Relaxed point defects in Y2SiO5 (C2/c)

Each is one defect in a periodic cell, named by the atoms that it adds and removes. Nearby atoms may have rearranged, and its site needn't be the most stable one. Unless it was free, the lattice is the bulk crystal's, which may come from another functional.

Y in place of one Si atom (O60Si11Y25, charge -1), relaxed in r2SCAN:
96
Lattice="-5.5571 0 8.8217 -7.2155 10.1085 -0.0011 -7.2155 -10.1085 -0.0011" pbc="T T T"
Y -8.039 -8.468 0.345
Y -8.008 -1.632 0.292
Y -7.893 5.012 0.321
O -10.364 0.37 0.544
O -3.123 3.751 0.49
O -3.365 -2.985 0.557
O -8.017 -3.867 0.914
O -7.927 2.77 0.873
O -8.14 9.372 0.887
O -7.127 -6.618 1.082
O -6.684 6.764 1.245
O -6.748 0.085 1.288
Y -10.114 -4.256 1.449
Y -10.022 2.485 1.385
O -10.013 -2.004 1.545
Y -3.033 -0.92 1.48
O -5.216 2.446 1.478
O -5.266 -4.572 1.622
O -12.508 -0.917 1.558
O -2.819 1.335 1.579
O -9.883 4.768 1.559
Si -10.922 -0.645 1.706
Si -3.646 2.739 1.657
Si -10.931 6.022 1.702
Si -6.354 -0.536 2.749
Si -6.275 6.136 2.696
O -11.936 -4.375 2.836
O -14.777 1.251 2.822
O -11.528 2.27 2.828
O -7.254 4.821 2.76
O -7.404 -1.79 2.863
O -4.835 -1.069 2.854
Y -14.372 -0.887 2.949
Y -6.932 2.567 2.922
Y -13.471 2.88 2.872
Y -7.027 -4.005 3.018
O -10.445 -6.753 3.105
O -10.522 6.654 3.145
O -10.473 -0.114 3.18
O -9.2 -3.993 3.495
O -8.994 2.729 3.535
O -9.305 9.312 3.538
O -13.953 -2.954 3.875
O -6.646 0.549 3.917
Y -9.372 -8.566 4.107
Y -9.345 -1.77 4.119
Y -9.222 5.003 4.072
O -6.947 -5.793 4.214
Y -10.719 -5.057 4.708
Y -10.59 1.734 4.68
Y -10.887 8.345 4.746
O -5.846 3.058 4.815
O -5.714 -3.475 4.898
O -13.273 -0.45 4.918
O -10.853 -2.784 5.337
O -10.777 4.037 5.299
O -10.868 -9.543 5.371
O -9.559 -6.779 5.688
O -9.477 -0.068 5.674
O -12.766 2.034 5.75
O -9.481 6.734 5.651
Y -12.961 -2.488 5.872
O -8.027 -2.502 5.934
O -15.271 0.979 5.943
O -7.975 4.33 5.905
Y -12.891 4.439 5.93
Si -13.616 -6.108 6.019
Si -13.679 0.686 6.018
Y -5.712 1.003 5.967
O -12.714 -4.748 6.054
Si -6.437 -2.666 6.121
O -5.606 -1.267 6.208
Si -9.094 -6.176 7.137
Si -16.304 -2.777 7.116
Si -9.102 0.552 7.131
O -10.058 1.895 7.2
O -10.078 -4.856 7.283
O -14.76 -2.308 7.256
O -17.325 -1.501 7.272
O -7.557 0.96 7.296
Y -9.743 4.164 7.334
O -14.742 4.314 7.312
O -13.196 -6.896 7.372
Y -9.849 -2.585 7.365
Y -17.025 0.773 7.393
O -13.224 0.124 7.493
O -13.219 6.658 7.493
O -11.97 -2.641 7.931
O -11.867 4.025 7.929
O -11.928 -9.434 8.019
O -16.653 -3.901 8.242
O -9.571 -0.502 8.276
O -16.721 2.842 8.282
Y -12.138 -5.043 8.514
Y -11.992 1.747 8.492
Y -12.09 8.498 8.526

Si in place of one O atom (O59Si13Y24, charge +2), loosely relaxed in r2SCAN:
96
Lattice="-5.5571 0 8.8217 -7.2155 10.1085 -0.0011 -7.2155 -10.1085 -0.0011" pbc="T T T"
Y -7.907 -1.725 0.291
Si -13.716 0.285 0.283
Y -7.981 4.909 0.35
Y -8.377 -7.746 0.451
O -3.103 -2.923 0.525
O -10.427 0.509 0.544
O -3.174 3.776 0.607
O -8.065 -3.959 0.842
O -7.759 9.308 0.783
O -8.104 2.704 0.954
O -6.66 -0.002 1.224
O -6.623 6.534 1.215
Y -10.169 -4.154 1.444
Y -2.862 -0.848 1.407
O -12.541 -0.738 1.412
O -6.868 -6.45 1.475
O -5.206 -4.248 1.496
O -10.042 -1.915 1.514
Y -10.262 2.573 1.474
O -5.36 2.501 1.567
O -9.952 4.793 1.615
Si -10.899 -0.54 1.676
O -2.871 1.422 1.663
Si -10.852 6.167 1.681
Si -3.808 2.78 1.778
Si -6.247 -0.646 2.659
Si -6.274 6.079 2.745
O -7.255 -1.945 2.751
O -4.675 -1.004 2.794
Si -13.61 2.813 2.817
O -11.917 -4.367 2.88
Y -7.023 -4.269 2.892
O -14.652 1.55 2.923
O -12.059 2.358 2.866
Y -7.107 2.499 3.013
O -7.272 4.789 2.955
Y -14.24 -0.737 3.066
O -10.431 6.762 3.134
O -10.572 -6.743 3.217
O -10.557 -0.031 3.172
O -9.15 -3.981 3.451
O -9.239 2.705 3.524
O -9.148 9.483 3.476
O -13.888 -2.828 3.777
O -6.692 0.385 3.854
O -13.965 3.852 4.012
Y -9.374 -8.442 4.134
Y -9.203 -1.691 4.089
Y -9.302 4.988 4.109
Y -10.656 -4.99 4.72
Y -10.766 1.711 4.749
Y -10.695 8.426 4.675
O -5.968 -3.798 4.828
O -13.15 -0.406 4.976
O -6.1 2.811 5.057
O -10.736 -2.684 5.311
O -10.895 -9.477 5.43
O -10.834 3.995 5.368
O -9.318 0.106 5.641
O -9.449 6.718 5.596
O -9.511 -6.761 5.676
Y -12.868 -2.524 5.823
O -12.694 -4.797 5.854
O -7.959 -2.369 5.937
Y -5.833 0.72 5.857
O -15.242 0.948 5.9
Y -12.966 4.276 5.938
Si -6.417 -2.818 6.033
O -8.044 4.372 5.99
Si -13.685 -6.089 6.082
O -5.399 -1.529 6.066
Si -13.671 0.632 6.124
O -12.718 1.96 6.072
Si -16.197 -2.809 7.034
Si -9.125 -6.17 7.144
O -17.093 -1.44 7.121
O -10.026 -4.794 7.211
O -14.637 -2.54 7.247
Si -9.013 0.647 7.152
Y -16.907 0.786 7.321
O -10.045 1.916 7.305
O -14.77 4.235 7.346
Y -9.731 -2.537 7.359
O -7.457 1.098 7.417
Y -9.846 4.162 7.376
O -13.22 6.482 7.403
O -13.262 -6.542 7.605
O -13.351 0.002 7.587
O -11.883 -2.689 7.887
O -11.938 3.975 7.979
O -16.863 -3.763 8.217
O -9.414 -0.488 8.245
O -16.874 2.889 8.274
Y -11.708 7.838 8.341
Y -11.983 -4.893 8.502
Y -12.103 1.729 8.531

Si in place of one O atom (O59Si13Y24, charge +4), loosely relaxed in r2SCAN:
96
Lattice="-5.5571 0 8.8217 -7.2155 10.1085 -0.0011 -7.2155 -10.1085 -0.0011" pbc="T T T"
Y -7.929 -8.474 0.304
Y -8.068 -1.612 0.287
O -10.323 0.373 0.412
Y -7.874 4.947 0.362
O -3.453 -2.984 0.584
O -3.27 3.875 0.615
O -8.088 9.442 0.83
O -8.074 -3.892 0.942
O -7.851 2.684 0.992
Si -5.412 -6.616 1.066
O -6.745 -0.054 1.217
O -6.633 6.733 1.234
O -5.184 -4.919 1.428
Y -3.022 -0.844 1.428
Y -10.236 -4.15 1.5
O -12.488 -0.862 1.487
Si -10.923 -0.538 1.648
O -2.653 1.452 1.629
Y -9.817 2.288 1.56
O -9.826 4.725 1.602
O -9.994 -1.888 1.721
O -5.156 2.331 1.662
Si -10.887 5.962 1.679
Si -3.612 2.783 1.767
O -12.099 2.711 2.499
Si -6.344 -0.608 2.707
Si -6.295 6.119 2.713
O -4.792 -1.033 2.836
O -7.264 4.804 2.79
O -11.96 -4.381 2.947
O -7.346 -1.9 2.868
Y -14.335 -0.942 2.854
O -14.469 1.441 2.858
Y -7.114 -4.126 2.992
O -10.502 0.298 3.008
Y -6.857 2.615 3.071
O -10.742 6.547 3.174
O -10.441 -6.755 3.251
Si -13.446 2.49 3.496
O -9.238 9.372 3.451
O -9.183 -4.032 3.558
O -9.055 2.744 3.559
O -14.049 -2.947 3.83
O -6.736 0.493 3.839
O -14.048 3.92 3.874
Y -9.386 -8.596 4.087
Y -9.324 -1.704 4.1
Y -9.26 5.041 4.095
Y -10.81 8.371 4.69
Y -10.735 -5.064 4.786
O -13.288 -0.536 4.805
Y -10.489 1.79 4.81
O -6.02 -3.763 4.923
O -12.877 1.972 5.002
O -5.935 2.904 5.082
O -10.869 -9.603 5.288
O -10.851 -2.734 5.313
O -10.862 4.015 5.307
O -9.469 6.754 5.641
O -9.423 -0.004 5.661
Y -12.997 -2.503 5.765
Si -13.68 0.649 5.824
O -15.243 0.993 5.832
Y -5.756 0.773 5.87
O -8.084 4.294 5.905
Y -12.959 4.379 5.945
O -12.811 -4.775 6.006
O -8.078 -2.421 5.976
O -9.759 -7.024 6.08
Si -13.744 -6.142 6.149
Si -6.516 -2.779 6.127
O -5.544 -1.463 6.113
Si -16.294 -2.707 7.088
Si -9.051 0.609 7.134
O -14.745 -2.23 7.226
O -17.312 -1.425 7.209
O -10.019 1.951 7.159
Si -9.216 -6.142 7.327
O -10.133 -4.791 7.282
Y -9.87 -2.491 7.35
O -13.03 0.412 7.27
Y -17.047 0.83 7.286
O -7.501 0.993 7.316
O -14.838 4.15 7.416
Y -9.785 4.243 7.387
O -13.286 6.554 7.501
O -13.454 -6.606 7.684
O -11.922 -9.397 7.914
O -12.042 -2.578 7.88
O -11.941 3.912 7.88
Y -12.335 -4.734 8.279
O -16.664 -3.79 8.253
O -9.59 -0.409 8.277
Y -12.052 8.44 8.472
Y -11.84 1.678 8.641
O -16.933 3.105 8.758

Si in place of one O atom (O59Si13Y24, charge +6), loosely relaxed in r2SCAN:
96
Lattice="-5.5571 0 8.8217 -7.2155 10.1085 -0.0011 -7.2155 -10.1085 -0.0011" pbc="T T T"
Y -8.421 -7.955 0.242
Y -7.952 -1.746 0.302
Y -7.902 4.986 0.344
O -3.114 3.716 0.483
O -3.22 -2.87 0.633
O -11.099 0.503 0.726
O -8.083 -3.906 0.869
O -8.013 2.739 0.921
O -6.685 -0.018 1.242
Si -12.843 0.813 1.185
O -6.693 6.785 1.289
O -7.193 -6.42 1.384
Y -10.069 2.609 1.39
O -5.241 -4.431 1.494
Y -10.161 -4.24 1.49
O -10.125 -1.934 1.466
Y -3.363 -0.824 1.537
O -5.325 2.462 1.511
O -9.91 4.806 1.593
O -2.852 1.411 1.667
Si -3.779 2.793 1.678
Si -10.91 6.105 1.712
O -12.689 -0.733 1.904
Si -10.967 -0.668 1.908
O -12.262 2.174 2.062
O -14.371 1.245 2.22
Si -13.724 2.809 2.529
Si -6.431 -0.62 2.736
O -7.368 -1.958 2.77
O -7.257 4.824 2.843
Si -6.31 6.166 2.767
O -11.946 -4.226 2.916
Y -7.03 -4.244 2.919
O -4.879 -1 3.022
Y -7.055 2.542 2.992
O -10.574 -6.656 3.099
O -10.59 6.684 3.201
O -10.466 -0.034 3.271
O -9.318 9.458 3.378
O -9.127 -4.031 3.481
Y -14.419 -0.786 3.548
O -9.245 2.701 3.462
O -14.035 -2.879 3.907
O -6.884 0.418 3.907
O -13.82 3.564 3.903
Y -9.565 -8.434 4.066
Y -9.279 4.997 4.084
Y -9.167 -1.748 4.223
Y -10.648 -5.021 4.734
Y -10.771 8.332 4.736
O -6.017 -3.832 4.938
Y -10.602 1.688 4.876
O -6.007 2.799 4.978
O -12.99 -0.525 5.216
O -10.815 3.947 5.314
O -10.7 -2.792 5.371
O -15.142 0.804 5.396
O -10.845 -9.468 5.482
O -9.398 -6.802 5.631
O -9.369 0.006 5.691
O -9.496 6.675 5.677
O -12.662 -4.859 5.904
Y -12.825 -2.66 5.871
Y -5.815 0.741 5.85
Y -12.937 4.193 5.909
O -8.015 4.309 5.91
Si -13.66 -6.149 6.03
Si -6.404 -2.81 6.142
O -7.941 -2.356 6.062
Si -13.683 0.625 6.143
O -12.656 1.887 6.105
O -5.378 -1.502 6.16
Si -9.053 -6.177 7.111
Si -16.21 -2.807 7.087
O -10.057 -4.885 7.246
O -17.096 -1.406 7.162
Si -9.058 0.562 7.176
Y -16.651 0.776 7.201
O -9.974 1.927 7.242
O -14.648 -2.53 7.252
Y -9.825 4.216 7.323
O -14.718 4.339 7.31
Y -9.74 -2.614 7.414
O -7.468 0.864 7.414
O -13.255 -6.674 7.527
O -13.144 6.61 7.555
O -13.943 0.284 7.714
O -11.912 -2.68 7.924
O -11.913 3.991 7.933
O -16.657 2.769 8.192
O -16.913 -3.716 8.285
O -9.589 -0.484 8.289
Y -11.635 7.95 8.395
Y -12.08 -4.92 8.478
Y -12.081 1.748 8.51
O -19.107 0.691 8.571

Si in place of one O atom (O59Si13Y24, charge -2), loosely relaxed in r2SCAN:
96
Lattice="-5.5571 0 8.8217 -7.2155 10.1085 -0.0011 -7.2155 -10.1085 -0.0011" pbc="T T T"
Y -7.953 -8.504 0.298
Y -7.955 -1.692 0.303
Y -8.029 5.046 0.257
O -2.973 -2.967 0.432
O -10.509 0.457 0.644
O -3.324 3.821 0.587
Si -5.762 -6.882 0.819
O -8.08 -3.959 0.835
O -8.107 2.809 0.936
O -8.01 9.429 0.981
O -6.72 6.643 1.21
O -6.758 0.006 1.26
Y -10.178 -4.214 1.437
O -5.239 -3.858 1.42
Y -2.912 -0.891 1.526
O -9.931 -1.967 1.55
O -12.455 -1.051 1.63
O -2.774 1.412 1.58
O -5.319 2.37 1.571
Y -10.358 2.558 1.554
Si -10.865 6.247 1.627
Si -3.749 2.724 1.716
O -10.003 4.847 1.684
Si -10.89 -0.648 1.766
Si -6.337 -0.609 2.713
Si -6.326 6.127 2.704
O -11.971 -4.345 2.849
Y -6.95 -4.329 2.823
O -7.248 -1.975 2.797
Si -13.446 2.633 2.835
O -4.754 -0.865 2.89
O -14.622 1.451 2.921
O -7.305 4.824 2.914
Y -14.234 -0.733 3.012
Y -7.132 2.541 2.954
O -10.41 6.929 3.053
O -10.583 -6.781 3.182
O -10.416 -0.135 3.241
O -12.04 1.987 3.36
O -9.124 -4.073 3.453
O -9.226 2.717 3.556
O -9.159 9.512 3.559
O -13.956 -2.851 3.804
O -6.884 0.428 3.853
O -13.981 3.771 3.924
Y -9.305 -8.435 4.146
Y -9.185 -1.812 4.101
Y -9.343 5.06 4.074
Y -10.703 -5.023 4.687
Y -10.713 8.538 4.734
O -5.972 -3.864 4.865
Y -10.647 1.635 4.865
O -6.122 2.875 4.97
O -13.242 -0.42 5.056
O -10.789 -2.793 5.276
O -10.865 -9.409 5.364
O -10.809 4.014 5.35
O -9.43 -6.66 5.599
O -9.53 6.806 5.626
Y -12.927 -2.501 5.789
O -5.514 -1.445 5.82
O -9.547 -0.176 5.812
Y -5.802 0.781 5.833
Y -12.926 4.193 5.831
O -12.772 -4.818 5.906
O -8.122 4.426 5.867
Si -6.399 -2.805 6.028
O -7.98 -2.466 5.953
O -15.325 0.949 5.979
Si -13.798 -6.119 6.056
Si -13.763 0.633 6.195
O -12.769 1.944 6.166
Si -8.961 -6.066 7.046
Si -16.298 -2.748 7.095
O -14.691 4.686 7.105
O -10.059 -4.834 7.213
O -14.718 -2.422 7.212
Si -9.115 0.53 7.221
O -17.248 -1.416 7.277
O -7.558 0.926 7.263
O -10.076 1.869 7.289
Y -9.768 -2.545 7.355
Y -9.83 4.175 7.385
Y -17.124 0.92 7.486
O -13.104 6.774 7.484
O -13.553 -6.638 7.564
O -13.417 0.045 7.671
O -12.068 -9.629 7.836
O -11.944 -2.581 7.805
O -11.96 4.029 7.944
O -16.122 2.83 8.093
O -16.726 -3.842 8.228
Y -12.207 -4.826 8.263
O -9.518 -0.516 8.391
Y -12.161 1.77 8.549
Y -12.024 8.433 8.559

Si in place of one O atom (O59Si13Y24, charge -4), loosely relaxed in r2SCAN:
96
Lattice="-5.5571 0 8.8217 -7.2155 10.1085 -0.0011 -7.2155 -10.1085 -0.0011" pbc="T T T"
Y -7.979 -8.496 0.319
Y -7.948 -1.691 0.288
Y -8.141 5.169 0.261
O -2.824 -3.163 0.453
O -3.296 3.794 0.61
O -10.535 0.475 0.677
Si -5.795 -6.809 0.82
O -8.05 -3.934 0.823
O -5.197 -3.553 0.918
O -8.132 2.802 0.95
O -7.975 9.442 1.002
O -6.737 -0.004 1.233
O -6.689 6.641 1.201
Y -10.103 -4.236 1.475
O -9.936 -1.979 1.478
Y -2.844 -1.096 1.541
O -2.785 1.381 1.607
O -5.337 2.379 1.568
Y -10.375 2.599 1.556
O -12.447 -1.049 1.651
Si -3.759 2.693 1.723
O -9.878 4.799 1.66
Si -10.874 -0.666 1.781
Si -11.018 6.09 1.809
Y -6.63 -4.307 2.724
Si -6.317 -0.593 2.696
Si -6.32 6.133 2.702
O -11.96 -4.337 2.85
O -7.217 -1.964 2.806
Si -13.431 2.654 2.834
O -4.736 -0.861 2.883
O -14.627 1.489 2.896
O -10.157 7.136 2.935
Y -14.215 -0.692 3.032
Y -7.162 2.587 2.953
O -7.308 4.852 2.959
O -10.621 -6.801 3.192
O -10.397 -0.214 3.269
O -12.048 1.927 3.323
O -9.111 -4.071 3.476
O -9.257 2.686 3.561
O -9.126 9.55 3.599
O -13.93 -2.805 3.767
O -6.844 0.464 3.828
O -13.938 3.791 3.916
Y -9.489 5.062 4.034
Y -9.329 -8.453 4.112
Y -9.156 -1.874 4.19
Y -10.678 -5.021 4.689
Y -10.718 8.543 4.707
O -6.071 -3.823 4.92
Y -10.668 1.622 4.882
O -6.159 2.872 4.976
O -13.224 -0.389 5.076
O -10.778 -2.824 5.304
O -10.883 -9.407 5.374
O -10.801 3.911 5.424
O -9.383 -6.697 5.548
O -9.629 6.781 5.646
Y -12.908 -2.498 5.742
O -5.547 -1.416 5.809
O -9.514 -0.113 5.79
Y -5.817 0.798 5.845
Y -12.912 4.244 5.82
O -12.815 -4.815 5.874
O -8.176 4.427 5.853
Si -13.851 -6.104 6.039
O -15.347 0.931 5.965
Si -6.446 -2.761 6.077
O -8.025 -2.422 6.095
Si -13.784 0.652 6.207
O -12.807 1.971 6.169
Si -8.959 -6.106 7.003
O -10.113 -4.929 7.137
Si -16.317 -2.772 7.094
O -14.74 -2.429 7.148
O -14.714 4.69 7.08
Si -9.112 0.486 7.249
O -17.252 -1.427 7.301
O -7.558 0.921 7.298
O -10.092 1.816 7.37
Y -9.844 4.148 7.421
O -13.604 -6.625 7.549
Y -17.122 0.9 7.483
O -13.087 6.819 7.505
Y -9.793 -2.705 7.606
O -12.032 -2.538 7.72
O -13.475 0.089 7.696
O -12.066 -9.612 7.857
O -11.981 4.062 7.953
O -16.128 2.806 8.067
Y -12.248 -4.798 8.215
O -16.694 -3.868 8.242
O -9.458 -0.606 8.397
Y -12.203 1.817 8.553
Y -11.999 8.438 8.594

Si in place of one O atom (O59Si13Y24, charge +3, atomic moments summing to 0.6 μB), loosely relaxed in r2SCAN:
96
Lattice="-5.5571 0 8.8217 -7.2155 10.1085 -0.0011 -7.2155 -10.1085 -0.0011" pbc="T T T"
Y -7.904 -1.73 0.291
Y -8.416 -7.758 0.412
Si -13.632 0.235 0.412
Y -7.988 4.893 0.352
O -3.109 -2.908 0.534
O -10.466 0.521 0.543
O -3.135 3.757 0.593
O -8.054 -3.972 0.847
O -7.753 9.439 0.834
O -8.11 2.698 0.937
O -6.658 0.006 1.218
O -6.647 6.57 1.235
O -6.855 -6.497 1.423
Y -10.153 -4.161 1.448
Y -2.914 -0.84 1.427
O -5.206 -4.26 1.499
O -10.063 -1.919 1.49
O -12.554 -0.716 1.464
O -5.36 2.526 1.55
Y -10.263 2.588 1.474
O -9.947 4.803 1.614
Si -10.882 -0.534 1.686
O -2.881 1.422 1.67
Si -10.854 6.171 1.686
Si -3.809 2.787 1.772
O -7.268 -1.944 2.738
Si -6.266 -0.643 2.654
O -4.696 -1 2.811
O -14.625 1.503 2.828
O -12.058 2.345 2.85
Si -13.608 2.799 2.785
Si -6.278 6.066 2.753
O -11.918 -4.364 2.87
Y -7.016 -4.259 2.896
O -7.274 4.777 2.928
Y -7.118 2.496 2.99
O -10.439 6.77 3.14
O -10.564 -6.73 3.206
Y -14.294 -0.794 3.155
O -10.529 -0.03 3.173
O -9.146 -3.978 3.45
O -9.238 2.719 3.517
O -9.184 9.485 3.491
O -13.91 -2.87 3.811
O -6.718 0.384 3.849
O -13.989 3.828 3.981
Y -9.373 -8.438 4.11
Y -9.198 -1.693 4.105
Y -9.296 5.001 4.108
Y -10.648 -4.989 4.722
Y -10.751 1.715 4.741
Y -10.729 8.421 4.686
O -5.954 -3.774 4.841
O -13.12 -0.431 4.985
O -6.118 2.819 5.032
O -10.73 -2.691 5.315
O -10.831 4.003 5.361
O -10.9 -9.461 5.459
O -9.316 0.106 5.64
O -9.47 6.745 5.613
O -9.499 -6.777 5.674
Y -12.854 -2.549 5.845
Y -5.854 0.746 5.817
O -15.214 0.936 5.838
O -12.681 -4.807 5.856
Y -12.967 4.265 5.918
O -7.955 -2.359 5.95
O -8.041 4.393 5.989
Si -13.686 -6.087 6.071
Si -6.416 -2.805 6.052
O -5.396 -1.511 6.134
Si -13.647 0.623 6.115
O -12.702 1.954 6.06
Si -16.203 -2.789 7.047
Si -9.117 -6.165 7.136
Si -9.013 0.645 7.148
O -10.022 -4.795 7.203
O -17.107 -1.417 7.17
O -14.643 -2.536 7.257
Y -16.836 0.825 7.284
O -10.035 1.921 7.301
O -14.763 4.24 7.336
Y -9.732 -2.54 7.363
O -7.451 1.089 7.408
Y -9.847 4.161 7.364
O -13.22 6.484 7.42
O -13.26 -6.567 7.587
O -13.376 0.015 7.594
O -11.882 -2.694 7.896
O -11.941 3.987 7.965
O -16.885 -3.756 8.221
O -9.414 -0.483 8.248
O -16.866 2.892 8.267
Y -11.672 7.739 8.329
Y -11.975 -4.911 8.5
Y -12.099 1.733 8.52

Si in place of one O atom (O59Si13Y24, charge +1, atomic moments summing to 0.5 μB), loosely relaxed in r2SCAN:
96
Lattice="-5.5571 0 8.8217 -7.2155 10.1085 -0.0011 -7.2155 -10.1085 -0.0011" pbc="T T T"
Si -13.919 0.464 0.015
Y -7.866 -1.73 0.284
Y -8.016 4.918 0.342
Y -8.449 -7.64 0.385
O -3.09 -2.925 0.53
O -10.489 0.431 0.578
O -3.244 3.81 0.622
O -7.733 9.311 0.716
O -8.05 -3.974 0.844
O -8.129 2.691 0.959
O -6.644 -0.023 1.224
O -6.697 6.494 1.245
Y -2.825 -0.83 1.413
O -6.868 -6.451 1.456
O -5.205 -4.233 1.5
Y -10.165 -4.109 1.459
Y -10.278 2.509 1.486
O -9.779 -1.897 1.603
O -12.333 -1.293 1.622
O -2.883 1.443 1.632
O -5.39 2.48 1.593
O -9.973 4.774 1.625
Si -10.849 -0.66 1.727
Si -10.848 6.166 1.687
Si -3.839 2.784 1.791
Si -6.218 -0.643 2.671
O -7.172 -1.974 2.781
O -4.635 -0.958 2.793
Si -13.62 2.799 2.787
Si -6.289 6.079 2.771
O -11.925 -4.372 2.869
Y -7.011 -4.273 2.902
Y -14.119 -0.725 2.939
O -14.637 1.528 2.909
O -12.068 2.347 2.869
Y -7.133 2.5 3.033
O -7.275 4.78 3.011
O -10.445 6.758 3.145
O -10.586 -6.767 3.234
O -10.506 -0.025 3.186
O -9.084 9.469 3.437
O -9.135 -4.006 3.465
O -9.262 2.697 3.536
O -13.904 -2.819 3.788
O -6.712 0.387 3.848
O -13.969 3.838 3.987
Y -9.346 -8.471 4.142
Y -9.153 -1.685 4.091
Y -9.326 4.985 4.11
Y -10.663 -4.992 4.714
Y -10.804 1.693 4.749
Y -10.649 8.457 4.68
O -5.981 -3.822 4.861
O -13.152 -0.373 4.944
O -6.107 2.838 5.055
O -10.716 -2.682 5.298
O -10.885 -9.476 5.401
O -10.856 3.994 5.371
O -9.46 6.704 5.614
O -9.501 -6.754 5.666
O -9.396 0.084 5.656
O -12.716 -4.758 5.787
Y -12.858 -2.491 5.795
Y -5.83 0.749 5.882
O -15.271 0.931 5.947
Y -12.98 4.272 5.932
Si -13.71 -6.038 6.043
O -7.926 -2.349 5.956
O -5.382 -1.502 6
O -8.078 4.38 5.982
Si -6.376 -2.798 6.054
Si -13.693 0.63 6.115
O -12.76 1.973 6.073
Si -16.193 -2.814 7.042
Si -9.122 -6.173 7.136
O -17.091 -1.449 7.124
Si -9.075 0.668 7.143
O -10.026 -4.796 7.204
O -14.627 -2.536 7.233
Y -9.708 -2.53 7.341
O -7.561 1.217 7.335
O -10.133 1.913 7.307
O -14.774 4.269 7.328
Y -16.983 0.765 7.375
Y -9.882 4.178 7.378
O -13.169 6.536 7.438
O -13.297 -6.428 7.579
O -13.327 -0.017 7.564
O -11.856 -2.698 7.87
O -11.965 3.975 7.987
O -16.838 -3.756 8.246
O -9.402 -0.479 8.251
O -16.842 2.887 8.279
Y -11.96 -4.878 8.504
Y -12.13 1.725 8.538
Y -11.657 7.911 8.474

Si in place of one O atom (O59Si13Y24, charge +5, atomic moments summing to 0.5 μB), loosely relaxed in r2SCAN:
96
Lattice="-5.5571 0 8.8217 -7.2155 10.1085 -0.0011 -7.2155 -10.1085 -0.0011" pbc="T T T"
Y -8.373 -8.045 0.269
Y -7.972 -1.739 0.285
Y -7.879 4.999 0.309
O -3.059 3.644 0.488
O -3.262 -2.925 0.582
O -11.036 0.514 0.779
O -8.062 -3.911 0.877
O -7.991 2.743 0.875
O -6.733 -0.01 1.22
Si -12.788 0.858 1.266
O -6.614 6.744 1.254
O -7.177 -6.438 1.359
Y -10.036 2.623 1.371
O -5.246 -4.476 1.51
Y -10.135 -4.292 1.483
O -10.087 -1.957 1.516
Y -3.167 -0.899 1.522
O -5.294 2.428 1.48
O -9.892 4.802 1.579
O -2.812 1.374 1.713
Si -3.746 2.745 1.683
Si -10.916 6.08 1.692
O -12.653 -0.724 1.906
Si -10.94 -0.691 1.925
O -12.214 2.233 2.12
O -14.299 1.28 2.293
Si -13.697 2.863 2.549
Si -6.395 -0.615 2.693
Si -6.283 6.132 2.739
O -7.352 -1.94 2.789
O -7.252 4.807 2.795
O -11.927 -4.267 2.912
Y -7.015 -4.194 2.927
O -4.844 -1.018 2.926
Y -7.037 2.551 2.934
O -10.579 -6.683 3.106
O -10.563 6.692 3.165
O -10.465 -0.049 3.297
Y -14.499 -0.873 3.418
O -9.217 2.694 3.446
O -9.111 -4.048 3.502
O -9.377 9.461 3.541
O -14.046 -2.939 3.885
O -6.811 0.452 3.857
O -13.812 3.671 3.892
Y -9.594 -8.462 4.129
Y -9.255 5.021 4.092
Y -9.198 -1.786 4.2
Y -10.672 -5.01 4.734
Y -10.88 8.294 4.744
O -5.931 -3.77 4.946
Y -10.57 1.689 4.866
O -6.004 2.866 4.926
O -13.097 -0.517 5.114
O -10.785 3.948 5.292
O -10.763 -2.78 5.351
O -10.909 -9.466 5.544
O -15.21 0.873 5.539
O -9.429 -6.756 5.602
O -9.361 -0.026 5.693
O -9.555 6.733 5.706
Y -5.867 0.813 5.813
Y -12.893 -2.632 5.871
Y -12.898 4.203 5.892
O -8.01 4.334 5.9
Si -13.661 -6.133 6.031
O -12.673 -4.836 5.956
O -8.006 -2.442 6.011
O -12.65 1.889 6.022
Si -6.448 -2.791 6.145
Si -13.694 0.633 6.11
O -5.507 -1.422 6.166
Si -9.04 -6.178 7.086
Si -16.287 -2.807 7.16
O -14.733 -2.375 7.222
Si -9.056 0.543 7.176
O -9.996 1.892 7.225
O -10.054 -4.893 7.264
Y -16.741 0.706 7.255
Y -9.783 4.179 7.332
O -14.7 4.341 7.264
Y -9.782 -2.609 7.396
O -17.271 -1.482 7.4
O -7.477 0.903 7.372
O -13.257 -6.723 7.504
O -13.224 6.676 7.582
O -13.77 0.246 7.692
O -11.946 -2.685 7.91
O -11.898 3.994 7.902
O -16.606 2.746 8.159
O -16.685 -3.905 8.299
O -9.552 -0.5 8.308
Y -12.089 -4.934 8.466
Y -12.066 1.721 8.474
Y -12.012 8.251 8.524
O -19.021 0.783 8.619
